Relaxed structures from a DFT study of Br on O's site in Al2O3 (R-3c)

They can include metastable forms and reference structures, such as a clean host or a free molecule. Learned potentials proposed many of the starting structures, and made any amorphous part.

A periodic cell (Al76BrO113, charge +1), relaxed in HSE06:
190
Lattice="4.7529 10.9763 -4.3267 7.1293 -9.6043 -4.3267 -11.8822 -1.372 -4.3267" pbc="T T T"
O -0.733 -1.477 -11.903
O 1.636 0.104 -11.899
O -0.947 1.366 -11.901
Al -0.019 0.008 -11.059
Al -0.003 -2.707 -10.604
Al 2.35 1.336 -10.562
Al -2.387 1.365 -10.583
O -1.613 -5.371 -9.754
O 0.961 -4.053 -9.776
O -4.028 1.253 -9.75
O 5.459 1.277 -9.755
O -3.817 -4.128 -9.72
O -1.634 -2.861 -9.733
O 3.118 -2.847 -9.727
O -4.018 -1.267 -9.744
O 5.48 -1.258 -9.734
O 0.729 -1.25 -9.739
O -1.462 -0.005 -9.741
O 3.295 -0.004 -9.734
O 0.703 1.264 -9.721
O -1.674 2.85 -9.728
O 3.006 2.842 -9.677
O -3.846 4.112 -9.737
O -1.698 5.383 -9.723
O 0.775 4.163 -9.634
Al 0.115 -5.404 -9.052
Al -4.753 -5.495 -8.887
Al -2.374 -1.379 -8.902
Al 2.376 -1.369 -8.89
Al 7.127 -1.37 -8.888
Al -4.755 2.734 -8.91
Al 4.727 2.747 -8.883
Al -2.397 6.866 -8.88
Al -0.057 2.723 -8.843
Al -4.795 -8.247 -8.423
Al -2.361 -4.124 -8.397
Al 2.42 -4.093 -8.406
Al -4.74 -0.017 -8.434
Al 0.001 -0.001 -8.418
Al 4.75 0.004 -8.408
Al 9.499 0.001 -8.415
Al -2.394 4.117 -8.404
Al -4.755 8.227 -8.418
Al 2.368 4.13 -8.318
O -0.92 -9.693 -7.617
Br -0.817 -6.907 -7.571
O -5.497 -6.75 -7.559
O 1.467 -5.465 -7.598
O -5.497 -4.217 -7.564
O 4.043 -4.224 -7.565
O -3.09 -2.643 -7.573
O 1.657 -2.626 -7.571
O 6.409 -2.631 -7.563
O -5.662 -1.399 -7.606
O -0.917 -1.366 -7.576
O 3.835 -1.369 -7.57
O 8.587 -1.372 -7.567
O -3.101 -0.123 -7.577
O 1.648 -0.108 -7.575
O 6.4 -0.111 -7.58
O -5.465 1.473 -7.612
O -0.734 1.474 -7.562
O 4.018 1.488 -7.574
O 8.765 1.482 -7.585
O -3.298 2.735 -7.573
O 6.198 2.746 -7.582
O -5.478 4.009 -7.576
O 4.024 4.009 -7.557
O 8.764 4.001 -7.581
O -7.852 5.606 -7.575
O -3.109 5.599 -7.566
O -5.675 6.87 -7.584
O -0.93 6.853 -7.562
O -3.109 8.106 -7.568
O -3.186 -8.385 -7.528
O -3.348 -5.482 -7.529
O -0.706 -4.211 -7.547
O 1.432 2.752 -7.541
O -0.762 3.996 -7.537
O 1.632 5.609 -7.531
Al 2.372 -6.853 -6.751
Al -7.113 1.374 -6.826
Al -7.152 -6.875 -6.726
Al -4.736 -2.736 -6.738
Al 0.012 -2.704 -6.734
Al 4.763 -2.737 -6.728
Al 9.512 -2.743 -6.731
Al -2.373 1.358 -6.731
Al 2.37 1.372 -6.727
Al 7.123 1.371 -6.745
Al -4.745 5.5 -6.746
Al -0.018 5.485 -6.708
Al 4.755 5.499 -6.721
Al -2.375 9.569 -6.718
Al -2.757 -6.906 -6.546
Al 2.371 -9.612 -6.257
Al -7.126 -1.427 -6.301
Al -2.353 -1.38 -6.26
Al -9.49 2.726 -6.26
Al -4.721 2.738 -6.275
Al 4.753 -5.486 -6.247
Al -4.857 -5.419 -6.231
Al 2.385 -1.367 -6.249
Al 7.14 -1.38 -6.247
Al -0.004 2.747 -6.222
Al 4.755 2.744 -6.248
Al -2.374 6.853 -6.24
Al 2.367 6.861 -6.232
Al 7.126 6.866 -6.241
Al 0.018 -5.351 -6.089
O -6.286 0.01 -5.51
O -8.549 1.283 -5.467
O -6.368 2.595 -5.47
O 3.085 -8.116 -5.428
O 5.668 -6.862 -5.407
O 0.909 -6.828 -5.389
O 3.097 -5.592 -5.414
O 7.879 -5.61 -5.389
O -8.785 -4.004 -5.404
O -4.041 -4.001 -5.393
O 5.486 -4.008 -5.401
O 0.766 -3.941 -5.368
O -6.208 -2.758 -5.411
O -1.442 -2.746 -5.402
O 3.307 -2.74 -5.407
O -8.772 -1.498 -5.425
O -3.991 -1.515 -5.419
O 0.733 -1.467 -5.411
O 5.487 -1.489 -5.417
O -1.64 0.107 -5.41
O 3.106 0.114 -5.417
O -3.808 1.363 -5.422
O 0.924 1.374 -5.401
O 5.678 1.367 -5.426
O -1.646 2.629 -5.395
O 3.105 2.635 -5.408
O -4.022 4.232 -5.411
O 0.724 4.23 -5.392
O 5.479 4.231 -5.412
O -1.456 5.49 -5.394
O 3.297 5.492 -5.404
O 0.722 6.752 -5.392
O 5.478 6.753 -5.408
O 3.1 8.347 -5.406
O 0.915 9.605 -5.412
O -1.696 -5.591 -5.346
Al 4.731 -8.238 -4.576
Al -9.53 -0.035 -4.582
Al -4.637 -0.047 -4.585
Al 0.006 0.005 -4.566
Al 4.76 -0.003 -4.595
Al -2.372 4.114 -4.564
Al 2.376 4.12 -4.569
Al 4.751 8.239 -4.576
Al -2.394 -4.094 -4.54
Al 2.41 -4.103 -4.541
Al -6.979 1.02 -4.272
Al 2.367 -6.856 -4.089
Al -4.765 -2.763 -4.083
Al 0.006 -2.725 -4.067
Al 4.754 -2.742 -4.093
Al -2.356 1.382 -4.085
Al 2.38 1.368 -4.09
Al 0.005 5.49 -4.071
Al 4.759 5.5 -4.095
O -5.476 -1.269 -3.254
O 4.02 -1.268 -3.257
O -3.272 -0.01 -3.255
O -5.446 1.22 -3.291
O 4.043 1.246 -3.276
O 3.835 4.12 -3.26
O 1.646 -5.368 -3.245
O -0.92 -4.108 -3.237
O 3.833 -4.115 -3.243
O -3.111 -2.856 -3.239
O 1.654 -2.848 -3.232
O -0.726 -1.255 -3.24
O 1.458 0.003 -3.245
O -0.721 1.264 -3.243
O -3.103 2.857 -3.247
O 1.657 2.854 -3.242
O -0.915 4.115 -3.234
O 1.656 5.372 -3.235
Al -2.372 -1.377 -2.398
Al 2.371 -1.37 -2.403
Al 0.007 2.745 -2.405
Al -0.008 0 -1.926
O 0.916 -1.365 -1.084
O -1.657 -0.111 -1.085
O 0.718 1.48 -1.081

A periodic cell (Al76BrO113, charge +1), relaxed in DD-r2SCAN (32.2% exact exchange):
190
Lattice="4.7188 10.8976 -4.2966 7.0782 -9.5354 -4.2966 -11.797 -1.3622 -4.2966" pbc="T T T"
O -0.727 -1.465 -11.82
O 1.625 0.102 -11.817
O -0.938 1.357 -11.819
Al -0.018 0.009 -10.982
Al -0.002 -2.687 -10.531
Al 2.334 1.327 -10.49
Al -2.369 1.356 -10.51
O -1.6 -5.331 -9.687
O -3.789 -4.097 -9.653
O 0.955 -4.023 -9.708
O -1.621 -2.838 -9.666
O 3.097 -2.825 -9.66
O -3.988 -1.257 -9.677
O 0.726 -1.24 -9.671
O 5.442 -1.248 -9.667
O -1.452 -0.003 -9.673
O 3.272 -0.004 -9.667
O -3.997 1.246 -9.683
O 0.7 1.257 -9.654
O 5.422 1.27 -9.687
O -1.66 2.83 -9.66
O -3.818 4.084 -9.669
O -1.684 5.346 -9.656
O 2.984 2.822 -9.608
O 0.77 4.135 -9.567
Al 0.115 -5.364 -8.988
Al -4.718 -5.454 -8.824
Al -2.355 -1.368 -8.839
Al 2.36 -1.358 -8.828
Al 7.078 -1.359 -8.826
Al -4.719 2.716 -8.848
Al -0.055 2.704 -8.78
Al 4.694 2.729 -8.82
Al -2.378 6.818 -8.817
Al -4.76 -8.187 -8.365
Al -4.705 -0.015 -8.376
Al 0.002 0.001 -8.36
Al 4.717 0.005 -8.35
Al 9.432 0.002 -8.357
Al -4.72 8.169 -8.36
Al -2.344 -4.093 -8.34
Al 2.404 -4.062 -8.349
Al -2.376 4.089 -8.347
Al 2.351 4.102 -8.261
O -0.912 -9.623 -7.565
O -5.62 -1.388 -7.554
O -5.425 1.463 -7.559
O -3.163 -8.324 -7.475
Br -0.812 -6.858 -7.519
O -5.457 -6.701 -7.507
O -3.323 -5.441 -7.476
O 1.459 -5.424 -7.545
O -5.457 -4.185 -7.511
O -0.701 -4.178 -7.495
O 4.015 -4.191 -7.513
O -3.067 -2.623 -7.52
O 1.646 -2.606 -7.519
O 6.364 -2.612 -7.51
O -0.908 -1.355 -7.524
O 3.81 -1.358 -7.517
O 8.528 -1.361 -7.515
O -3.078 -0.12 -7.524
O 1.637 -0.105 -7.522
O 6.355 -0.109 -7.528
O -0.728 1.464 -7.51
O 3.99 1.478 -7.522
O 8.703 1.472 -7.532
O -3.272 2.717 -7.521
O 1.423 2.733 -7.488
O 6.155 2.727 -7.529
O -5.437 3.982 -7.524
O -0.755 3.97 -7.484
O 3.996 3.982 -7.504
O 8.702 3.975 -7.528
O -7.795 5.566 -7.522
O -3.086 5.559 -7.513
O 1.622 5.569 -7.479
O -5.632 6.821 -7.531
O -0.921 6.805 -7.51
O -3.086 8.049 -7.516
Al -7.06 1.364 -6.778
Al -7.1 -6.825 -6.679
Al 2.357 -6.804 -6.704
Al -4.701 -2.715 -6.69
Al 0.013 -2.683 -6.686
Al 4.73 -2.717 -6.68
Al 9.445 -2.722 -6.684
Al -2.355 1.35 -6.684
Al 2.354 1.363 -6.679
Al 7.073 1.363 -6.697
Al -0.016 5.446 -6.661
Al -4.709 5.462 -6.698
Al 4.722 5.461 -6.673
Al -2.356 9.501 -6.67
Al -2.735 -6.855 -6.499
Al -7.074 -1.415 -6.259
Al 2.356 -9.541 -6.215
Al -4.82 -5.38 -6.188
Al 4.72 -5.445 -6.204
Al -2.335 -1.369 -6.217
Al 2.37 -1.356 -6.206
Al 7.09 -1.369 -6.205
Al -9.421 2.708 -6.218
Al -4.686 2.719 -6.233
Al -0.003 2.728 -6.18
Al 4.722 2.726 -6.205
Al -2.355 6.805 -6.198
Al 2.351 6.813 -6.189
Al 7.076 6.818 -6.199
Al 0.02 -5.311 -6.048
O -6.24 0.011 -5.472
O 3.064 -8.057 -5.391
O 0.904 -6.778 -5.351
O 5.628 -6.811 -5.37
O 3.077 -5.55 -5.376
O 7.825 -5.568 -5.351
O -8.72 -3.975 -5.367
O -4.01 -3.972 -5.356
O 5.449 -3.978 -5.363
O -6.163 -2.737 -5.374
O -1.431 -2.725 -5.365
O 3.284 -2.719 -5.37
O -8.708 -1.486 -5.387
O -3.961 -1.502 -5.382
O 0.73 -1.454 -5.373
O 5.45 -1.477 -5.379
O -1.627 0.106 -5.373
O 3.086 0.113 -5.379
O -8.487 1.273 -5.431
O -3.78 1.354 -5.385
O 0.917 1.366 -5.363
O 5.637 1.358 -5.389
O -6.321 2.578 -5.433
O -1.633 2.612 -5.358
O 3.085 2.618 -5.371
O -3.992 4.202 -5.374
O 0.72 4.201 -5.354
O 5.441 4.201 -5.374
O -1.445 5.452 -5.357
O 3.274 5.454 -5.367
O 0.719 6.705 -5.355
O 5.44 6.706 -5.371
O 3.079 8.288 -5.369
O 0.909 9.537 -5.375
O -1.682 -5.549 -5.308
O 0.762 -3.911 -5.331
Al -9.461 -0.034 -4.55
Al -4.603 -0.045 -4.553
Al 4.727 -0.002 -4.563
Al 4.698 -8.178 -4.543
Al -2.376 -4.063 -4.507
Al 2.394 -4.072 -4.509
Al 0.007 0.006 -4.534
Al -2.354 4.086 -4.531
Al 2.36 4.091 -4.537
Al 4.719 8.181 -4.544
Al -6.928 1.014 -4.244
Al 2.351 -6.805 -4.062
Al -4.73 -2.742 -4.055
Al 4.721 -2.722 -4.065
Al -2.338 1.373 -4.058
Al 2.364 1.359 -4.063
Al 4.726 5.461 -4.068
Al 0.007 -2.704 -4.04
Al 0.006 5.452 -4.044
O -5.406 1.213 -3.27
O 4.015 1.238 -3.254
O 1.635 -5.329 -3.222
O -0.912 -4.077 -3.215
O 3.808 -4.084 -3.22
O -3.088 -2.833 -3.217
O 1.643 -2.826 -3.21
O -5.436 -1.259 -3.232
O 3.992 -1.258 -3.234
O -0.72 -1.245 -3.218
O -3.247 -0.009 -3.232
O 1.449 0.004 -3.223
O -0.715 1.256 -3.22
O -3.08 2.837 -3.225
O 1.646 2.834 -3.22
O -0.907 4.087 -3.212
O 3.81 4.092 -3.238
O 1.645 5.336 -3.213
Al -2.354 -1.366 -2.381
Al 2.355 -1.359 -2.386
Al 0.008 2.726 -2.388
Al -0.006 0.001 -1.914
O 0.91 -1.354 -1.076
O -1.643 -0.108 -1.078
O 0.714 1.47 -1.074

A periodic cell (Al76BrO113, charge +1), relaxed in r2SCAN:
190
Lattice="4.7594 10.9914 -4.332 7.1392 -9.6175 -4.332 -11.8986 -1.3739 -4.332" pbc="T T T"
O -0.733 -1.478 -11.917
O 1.639 0.104 -11.914
O -0.946 1.368 -11.916
Al -0.018 0.009 -11.074
Al -0.002 -2.71 -10.616
Al 2.354 1.339 -10.574
Al -2.389 1.368 -10.595
O -1.614 -5.377 -9.767
O 0.963 -4.058 -9.789
O -4.022 -1.268 -9.756
O 0.732 -1.251 -9.751
O -1.464 -0.003 -9.753
O -4.031 1.256 -9.762
O 5.469 1.28 -9.767
O -3.822 -4.132 -9.732
O -1.635 -2.863 -9.745
O 3.124 -2.85 -9.739
O 5.489 -1.259 -9.746
O 3.3 -0.004 -9.746
O 0.706 1.267 -9.733
O 3.012 2.846 -9.688
O -1.674 2.855 -9.74
O -3.85 4.119 -9.749
O -1.698 5.392 -9.735
O 0.777 4.169 -9.648
Al 0.116 -5.411 -9.064
Al -4.759 -5.501 -8.899
Al -2.376 -1.379 -8.914
Al 2.38 -1.37 -8.902
Al 7.138 -1.371 -8.9
Al -4.76 2.739 -8.923
Al -0.055 2.728 -8.855
Al 4.735 2.752 -8.895
Al -2.399 6.877 -8.892
Al -4.801 -8.258 -8.432
Al -2.364 -4.128 -8.406
Al 2.425 -4.097 -8.416
Al -4.746 -0.016 -8.443
Al 0.002 0.001 -8.427
Al 4.758 0.004 -8.417
Al 9.513 0.002 -8.424
Al -2.396 4.124 -8.414
Al -4.761 8.24 -8.427
Al 2.372 4.137 -8.327
O -0.92 -9.706 -7.627
Br -0.817 -6.915 -7.58
O -5.504 -6.759 -7.569
O 1.473 -5.471 -7.607
O -5.504 -4.221 -7.573
O -0.707 -4.214 -7.556
O 4.049 -4.228 -7.575
O -3.094 -2.645 -7.582
O 1.66 -2.629 -7.58
O 6.418 -2.634 -7.572
O -5.668 -1.4 -7.615
O -0.916 -1.366 -7.586
O 3.842 -1.37 -7.579
O 8.601 -1.373 -7.576
O -3.104 -0.121 -7.586
O 1.652 -0.106 -7.584
O 6.409 -0.11 -7.59
O -5.472 1.475 -7.621
O -0.734 1.477 -7.572
O 4.025 1.491 -7.583
O 8.778 1.485 -7.594
O -3.3 2.74 -7.583
O 1.436 2.757 -7.55
O 6.208 2.751 -7.591
O -5.484 4.016 -7.586
O 4.031 4.016 -7.566
O 8.777 4.009 -7.59
O -7.862 5.614 -7.585
O -3.112 5.607 -7.575
O -5.681 6.88 -7.593
O -0.929 6.864 -7.572
O -3.113 8.118 -7.578
O -3.19 -8.395 -7.537
O -3.351 -5.488 -7.538
O -0.761 4.004 -7.547
O 1.635 5.617 -7.54
Al 2.378 -6.862 -6.761
Al -7.121 1.377 -6.835
Al 7.134 1.374 -6.754
Al -4.75 5.509 -6.756
Al -7.161 -6.883 -6.736
Al -4.742 -2.738 -6.747
Al 0.013 -2.706 -6.743
Al 4.771 -2.74 -6.737
Al 9.526 -2.745 -6.741
Al -2.375 1.362 -6.741
Al 2.374 1.375 -6.736
Al -0.017 5.493 -6.718
Al 4.763 5.508 -6.73
Al -2.377 9.583 -6.727
Al -2.758 -6.915 -6.555
Al 2.376 -9.624 -6.263
Al 4.761 -5.492 -6.253
Al -7.135 -1.427 -6.308
Al -2.355 -1.381 -6.266
Al 2.39 -1.368 -6.255
Al 7.151 -1.38 -6.254
Al -9.503 2.731 -6.268
Al -4.726 2.743 -6.282
Al 4.763 2.749 -6.254
Al -4.862 -5.426 -6.237
Al -0.003 2.752 -6.229
Al -2.376 6.864 -6.247
Al 2.371 6.872 -6.238
Al 7.137 6.876 -6.247
Al 0.019 -5.357 -6.096
O -6.295 0.012 -5.515
O -8.561 1.285 -5.475
O -6.375 2.601 -5.479
O 3.091 -8.127 -5.435
O 5.677 -6.87 -5.414
O 0.912 -6.837 -5.395
O -1.696 -5.596 -5.351
O 3.103 -5.598 -5.42
O 7.891 -5.616 -5.396
O -8.796 -4.009 -5.411
O -4.045 -4.006 -5.4
O 5.496 -4.012 -5.407
O 0.768 -3.946 -5.374
O -6.216 -2.76 -5.418
O -1.444 -2.748 -5.408
O 3.312 -2.742 -5.414
O -8.783 -1.499 -5.432
O -3.996 -1.514 -5.426
O 0.736 -1.468 -5.417
O 5.496 -1.489 -5.423
O -1.64 0.108 -5.417
O 3.112 0.115 -5.423
O -3.813 1.366 -5.43
O 0.925 1.377 -5.408
O 5.686 1.37 -5.433
O -1.647 2.634 -5.402
O 3.111 2.64 -5.415
O -4.025 4.238 -5.418
O 0.726 4.237 -5.399
O 5.488 4.237 -5.419
O -1.458 5.499 -5.401
O 3.303 5.501 -5.411
O 0.725 6.763 -5.399
O 5.487 6.764 -5.415
O 3.106 8.359 -5.413
O 0.917 9.619 -5.419
Al 4.739 -8.249 -4.583
Al -9.542 -0.034 -4.59
Al -4.642 -0.045 -4.592
Al 0.007 0.006 -4.574
Al 4.768 -0.002 -4.602
Al -2.374 4.121 -4.571
Al 2.38 4.126 -4.576
Al 4.759 8.251 -4.583
Al -2.396 -4.098 -4.546
Al 2.415 -4.107 -4.548
Al -6.988 1.023 -4.275
Al 2.372 -6.864 -4.093
Al -4.771 -2.765 -4.086
Al 0.007 -2.728 -4.071
Al 4.762 -2.745 -4.096
Al -2.358 1.385 -4.089
Al 2.384 1.371 -4.094
Al 0.006 5.499 -4.075
Al 4.766 5.508 -4.099
O -5.483 -1.271 -3.258
O 4.027 -1.269 -3.26
O -3.275 -0.009 -3.259
O -5.452 1.223 -3.296
O 4.05 1.249 -3.28
O -3.106 2.861 -3.252
O 3.842 4.127 -3.265
O 1.649 -5.375 -3.248
O -0.92 -4.112 -3.241
O 3.84 -4.119 -3.247
O -3.114 -2.858 -3.243
O 1.657 -2.85 -3.237
O -0.726 -1.256 -3.244
O 1.462 0.004 -3.25
O -0.721 1.267 -3.247
O 1.66 2.858 -3.246
O -0.915 4.122 -3.238
O 1.659 5.382 -3.24
Al -2.374 -1.378 -2.403
Al 2.375 -1.37 -2.408
Al 0.008 2.749 -2.41
Al -0.007 0.001 -1.928
O 0.918 -1.366 -1.085
O -1.657 -0.109 -1.087
O 0.72 1.482 -1.083
